Relaxed point defects in HfTi2C2 (R-3m)

Each is one defect in a periodic cell, named by the atoms that it adds and removes. Nearby atoms may have rearranged, and its site needn't be the most stable one. Unless it was free, the lattice is the bulk crystal's, which may come from another functional.

One interstitial Si atom (C26Hf13SiTi26, net moment 1.2 μB), relaxed in r2SCAN with the lattice free:
66
Lattice="-4.7726 -4.5925 7.601 -6.3635 1.837 -7.601 1.5909 -6.4294 -7.601" pbc="T T T"
Hf -4.772 -4.596 -15.171
Si -6.362 -5.51 -11.397
Ti -4.632 -4.516 -10.039
C -6.362 -5.51 -9.121
C -3.148 -5.529 -8.999
C -4.774 -2.721 -9.012
Hf -7.953 -6.425 -7.626
Hf -4.775 -6.43 -7.626
Hf -1.586 -6.428 -7.57
Hf -6.359 -3.676 -7.626
Hf -3.171 -3.659 -7.587
Hf -4.754 -0.919 -7.608
C -9.512 -7.329 -6.197
C -6.357 -7.34 -6.202
C -3.213 -7.329 -6.197
C -7.95 -4.601 -6.202
C -4.781 -4.591 -6.202
C -1.62 -4.577 -6.183
C -6.363 -1.874 -6.197
C -3.18 -1.835 -6.17
C -4.743 0.938 -6.183
C 0.001 -7.347 -6.076
Ti -1.728 -8.341 -5.157
Ti -6.362 -5.51 -5.156
Ti 0.005 -5.353 -5.157
Ti -6.228 -0.082 -5.157
Ti -4.776 -8.261 -5.128
Ti -7.921 -8.242 -5.136
Ti -9.537 -5.509 -5.128
Ti -3.217 -5.495 -5.136
Ti -7.949 -2.795 -5.136
Ti -4.773 -2.762 -5.128
Ti -1.586 -2.745 -5.11
Ti -3.174 -0.007 -5.11
Ti -6.358 -9.189 -2.467
Ti -3.213 -9.208 -2.459
Ti -7.943 -6.427 -2.484
Ti -4.778 -6.421 -2.484
Ti -9.551 -3.675 -2.467
Ti -6.366 -3.683 -2.484
Ti -3.179 -3.667 -2.467
Ti -0.004 -3.634 -2.459
Ti -4.735 -0.934 -2.459
Ti -1.725 -6.346 -2.438
Ti -7.957 -1.076 -2.438
Ti -1.59 -0.918 -2.439
C -4.777 -10.11 -1.393
C -3.209 -7.366 -1.411
C -6.363 -7.346 -1.424
C -7.952 -4.592 -1.424
C -4.772 -4.593 -1.424
C -1.59 -4.555 -1.398
C -9.577 -1.855 -1.398
C -6.332 -1.852 -1.411
C -3.171 -1.838 -1.393
C -0.002 -1.828 -1.393
Hf -4.78 -8.25 -0.007
Hf -6.362 -5.51 0.003
Hf -3.198 -5.509 0.014
Hf -7.945 -2.771 0.014
Hf -4.781 -2.77 -0.007
Hf -1.593 -2.752 0.031
C -4.773 -6.429 1.431
C -6.362 -3.675 1.431
C -3.179 -3.707 1.418
Ti -4.782 -4.594 2.491
